Relaxed structures from a DFT study of interstitial F in amorphous In-Ga-Zn oxide (In:Ga:Zn = 4:1:1)

They can include metastable forms and reference structures, such as a clean host or a free molecule. Learned potentials proposed many of the starting structures, and made any amorphous part.

A periodic cell (FGa12In48O102Zn12, charge -1), relaxed in r2SCAN:
175
Lattice="13.1748 0 0 0 13.1748 0 0 0 13.1748" pbc="T T T"
In 1.146 4.082 0.114
O 1.913 10.641 0.11
In 8.881 4.798 0.213
O 10.213 3.107 0.477
Ga 11.353 10.055 0.508
In 4.58 4.705 0.623
Ga 1.359 6.92 0.575
O 12.633 8.661 0.636
O 1.933 2.148 0.749
O 9.591 9.855 0.745
In 5.561 12.431 0.692
Zn 9.673 1.195 0.961
O 2.512 5.403 1.024
O 9.922 6.65 1.047
Zn 0.697 11.923 1.095
Ga 6.701 2.256 1.209
O 3.935 8.519 1.282
Ga 3.037 10.101 1.546
O 7.441 8.213 1.624
O 7.41 11.931 1.803
O 12.255 10.911 1.875
In 11.554 2.887 2.045
O 5.486 3.421 2.011
O 4.372 11.246 2.087
O 11.185 0.885 2.236
O 8.312 1.978 2.25
O 8.122 4.934 2.233
O 1.366 7.61 2.233
O 5.712 0.779 2.309
O 4.829 6.071 2.31
Ga 0.188 9.106 2.396
O 0.151 3.745 2.52
In 8.42 10.259 2.471
In 5.545 8.118 2.597
O 1.596 10.348 2.716
O 0.779 13.124 2.72
In 1.391 1.96 2.783
In 8.777 6.88 2.805
In 2.881 6.506 3.149
In 7.876 0.212 3.26
In 6.253 4.828 3.347
In 11.614 12.349 3.278
O 3.227 2.533 3.504
Zn 8.974 3.624 3.48
O 6.443 9.765 3.627
O 9.56 11.926 3.626
Ga 4.623 1.363 3.673
O 9.289 8.747 3.749
O 12.577 8.55 3.947
In 5.259 11.451 4.024
O 10.807 3.268 4.055
O 6.778 6.899 4.133
In 1.655 11.946 4.241
O 9.851 6.002 4.382
O 4.048 7.88 4.363
O 3.723 12.937 4.382
O 1.826 5.444 4.569
O 0.805 2.485 4.843
O 7.665 4.139 4.819
In 12.707 4.196 4.767
O 6.815 12.563 4.822
O 12.674 11.465 4.902
O 5.742 1.992 4.957
O 4.74 4.703 5.03
In 11.061 7.501 4.993
In 7.59 8.706 5.086
In 2.854 3.651 5.237
O 8.833 1.022 5.41
O 2.148 10.281 5.452
Zn 9.134 12.122 5.555
In 0.237 9.471 5.656
In 5.227 6.597 5.774
Zn 8.626 5.588 5.915
O 12.375 5.921 5.902
Zn 6.137 3.648 5.958
O 8.149 10.481 6.046
O 1.451 13.061 6.056
In 10.132 2.432 6.199
In 3.708 9.146 6.176
O 4.772 11.049 6.16
In 6.859 0.905 6.361
Ga 0.605 1.506 6.393
F 3.283 1.94 6.485
O 8.799 7.663 6.542
O 11.452 8.903 6.457
O 12.036 0.796 6.645
O 5.913 8.549 6.555
In 3.51 12.858 6.621
O 11.988 3.289 6.703
In 1.434 6.153 6.703
O 1.701 4.133 6.883
O 6.745 5.725 7.04
In 12.372 11.988 7.02
O 3.585 7.017 7.064
O 0.861 8.045 7.053
O 10.306 11.678 7.111
O 9.432 4.275 7.251
In 9.624 9.595 7.341
In 6.503 10.805 7.425
O 6.55 2.76 7.627
O 5.131 0.501 7.658
O 0.31 10.46 7.835
In 11.627 4.975 7.872
O 7.519 12.704 7.873
In 7.242 7.63 8.07
O 9.819 1.352 8.228
O 0.872 1.697 8.273
O 3.309 9.347 8.323
Zn 4.677 2.307 8.41
In 12.405 8.323 8.425
O 2.659 12.217 8.427
In 7.611 4.345 8.546
O 7.814 9.588 8.616
Zn 9.325 12.485 8.585
In 11.89 1.612 8.721
O 0.492 5.658 8.714
Ga 1.971 10.514 8.723
O 11.025 6.678 8.809
Ga 3.897 7.669 8.838
In 1.315 3.679 8.968
O 10.8 9.5 9.03
O 3.351 3.411 9.11
Ga 6.121 0.003 9.281
O 5.676 11.388 9.337
O 8.065 6.262 9.438
O 12.167 3.515 9.568
O 5.642 7.793 9.552
O 12.459 12.918 9.576
In 1.365 13.171 9.69
Ga 9.086 1.765 9.863
O 3.101 6.497 9.928
O 5.927 4.465 10.107
O 5.168 1.372 10.215
O 7.661 0.702 10.345
O 8.415 3.38 10.272
O 0.215 8.297 10.261
O 9.585 11.891 10.448
In 9.818 6.512 10.483
O 1.67 10.992 10.529
In 1.115 6.479 10.633
In 3.829 4.622 10.695
In 6.203 9.954 10.742
O 10.656 1.503 10.839
In 9.914 9.836 10.791
In 6.431 6.328 10.935
O 1.908 1.348 11.113
O 1.686 4.506 11.21
In 6.505 2.658 11.328
O 7.997 9.068 11.319
O 4.33 9.568 11.54
In 11.402 12.7 11.492
In 11.306 3.344 11.564
Zn 3.817 1.344 11.744
O 10.472 8.011 11.79
In 0.633 9.604 11.835
Zn 3.3 11.191 11.803
O 10.54 5.181 11.881
O 11.776 10.583 11.944
In 8.105 12.639 12.044
O 4.385 3.224 12.245
O 8.026 6.325 12.188
O 4.762 6.18 12.256
O 1.935 7.83 12.284
O 6.553 11.388 12.266
Zn 3.926 7.973 12.497
Ga 0.894 1.301 12.646
O 3.896 12.812 12.612
O 13.143 12.937 12.741
O 12.815 2.707 12.793
O 6.745 1.003 12.976
O 0.005 5.914 12.99
O 9.885 12.911 12.998
O 7.167 3.619 13.063
Zn 11.5 6.844 13.118
In 8.634 8.127 13.085

A periodic cell (FGa12In48O102Zn12, charge -1), relaxed in HSE06:
175
Lattice="13.1748 0 0 0 13.1748 0 0 0 13.1748" pbc="T T T"
In 1.168 4.084 0.019
O 1.908 10.637 0.103
In 8.889 4.812 0.215
O 10.251 3.14 0.538
Ga 11.355 10.056 0.517
In 4.546 4.726 0.618
Ga 1.348 6.896 0.567
O 12.624 8.659 0.653
In 5.57 12.439 0.694
O 1.877 2.179 0.776
O 9.596 9.844 0.751
Zn 9.719 1.217 0.954
O 2.495 5.38 0.989
O 9.91 6.659 1.034
Zn 0.688 11.921 1.109
Ga 6.704 2.258 1.194
O 3.946 8.538 1.283
Ga 3.044 10.114 1.535
O 7.435 8.215 1.607
O 7.376 11.912 1.847
O 12.247 10.91 1.887
O 5.511 3.467 1.967
In 11.507 2.902 2.143
O 4.374 11.258 2.082
O 8.308 1.96 2.246
O 8.12 4.96 2.228
O 1.383 7.606 2.215
O 5.706 0.806 2.293
O 11.209 0.891 2.263
O 4.803 6.089 2.302
Ga 0.2 9.092 2.397
In 8.408 10.251 2.459
In 5.552 8.123 2.586
O 0.088 3.706 2.678
O 1.596 10.345 2.697
O 0.813 13.123 2.739
In 1.372 1.965 2.809
In 8.785 6.899 2.797
In 2.893 6.552 3.163
In 7.871 0.207 3.251
In 6.243 4.861 3.325
In 11.603 12.338 3.282
O 3.217 2.513 3.514
Zn 8.909 3.596 3.459
O 6.426 9.754 3.626
O 9.557 11.951 3.632
Ga 4.613 1.341 3.675
O 9.249 8.767 3.727
O 12.609 8.528 3.957
In 5.282 11.447 4.008
O 10.725 3.259 4.12
O 6.771 6.904 4.121
In 1.679 11.92 4.229
O 9.853 6.045 4.378
O 4.069 7.898 4.36
O 3.754 12.908 4.379
O 1.905 5.486 4.59
In 12.649 4.085 4.842
O 7.641 4.167 4.802
O 6.82 12.57 4.809
O 0.824 2.453 4.907
O 12.68 11.454 4.894
O 5.728 1.975 4.956
O 4.746 4.711 5.015
In 11.132 7.45 5.001
In 7.581 8.706 5.078
In 2.859 3.662 5.223
O 8.8 1.045 5.444
O 2.152 10.234 5.418
Zn 9.097 12.128 5.558
In 0.245 9.461 5.663
In 5.22 6.599 5.765
Zn 6.13 3.641 5.927
Zn 8.603 5.621 5.901
O 12.385 5.852 5.904
O 8.136 10.471 6.041
O 1.532 13.002 6.036
In 10.006 2.502 6.242
In 3.731 9.153 6.164
O 4.792 11.047 6.166
In 6.834 0.898 6.356
Ga 0.705 1.42 6.418
O 11.441 8.882 6.441
F 3.274 1.937 6.484
O 8.768 7.667 6.539
O 5.907 8.545 6.548
In 3.548 12.825 6.63
O 12.137 0.748 6.689
In 1.445 6.154 6.671
O 11.891 3.253 6.757
O 1.72 4.149 6.871
O 6.716 5.747 7.048
O 3.583 7.036 7.046
O 0.805 8.012 7.048
In 12.336 11.942 6.988
O 10.289 11.662 7.109
O 9.369 4.304 7.255
In 9.613 9.577 7.319
In 6.517 10.797 7.434
O 6.531 2.773 7.606
O 5.134 0.494 7.67
O 0.304 10.461 7.821
In 11.656 4.961 7.904
O 7.517 12.699 7.851
In 7.231 7.636 8.066
O 9.842 1.353 8.238
O 0.917 1.704 8.286
O 3.284 9.348 8.302
Zn 4.687 2.309 8.413
In 12.384 8.311 8.426
O 2.645 12.225 8.435
In 7.567 4.367 8.534
O 7.822 9.58 8.594
Zn 9.32 12.486 8.593
In 11.914 1.621 8.677
O 0.506 5.643 8.703
Ga 1.961 10.525 8.719
O 11.039 6.651 8.824
Ga 3.912 7.684 8.814
In 1.347 3.689 8.935
O 10.777 9.468 9.013
O 3.363 3.419 9.121
Ga 6.146 0.004 9.279
O 8.058 6.273 9.439
O 5.714 11.389 9.35
O 5.644 7.796 9.543
O 12.17 3.5 9.561
O 12.473 12.989 9.648
In 1.367 0.01 9.7
Ga 9.089 1.769 9.861
O 3.123 6.513 9.907
O 5.92 4.497 10.112
O 5.213 1.388 10.216
O 8.351 3.357 10.222
O 7.694 0.657 10.317
O 0.207 8.298 10.254
In 9.806 6.508 10.477
O 1.664 10.98 10.525
O 9.616 11.88 10.456
In 1.15 6.507 10.582
In 3.842 4.641 10.685
In 9.933 9.835 10.785
In 6.216 9.984 10.782
O 10.609 1.525 10.888
In 6.428 6.35 10.933
O 1.937 1.306 11.15
O 1.703 4.546 11.171
In 6.508 2.691 11.322
O 8.011 9.096 11.319
In 11.314 3.348 11.549
In 11.398 12.718 11.51
O 4.352 9.577 11.553
Zn 3.85 1.337 11.738
O 10.462 8.001 11.773
In 0.632 9.603 11.828
Zn 3.293 11.191 11.801
O 10.493 5.151 11.853
O 11.785 10.58 11.955
In 8.116 12.661 12.035
O 4.392 3.249 12.239
O 8.005 6.339 12.196
O 4.763 6.187 12.252
O 1.916 7.82 12.279
O 6.592 11.395 12.297
Zn 3.916 7.983 12.502
O 3.929 12.802 12.604
Ga 0.888 1.3 12.657
O 12.849 2.729 12.711
O 13.122 12.953 12.777
O 6.742 0.999 12.967
O 7.241 3.578 13.044
O 13.159 5.891 13.022
O 9.878 12.915 13.005
Zn 11.498 6.856 13.123
In 8.63 8.134 13.074
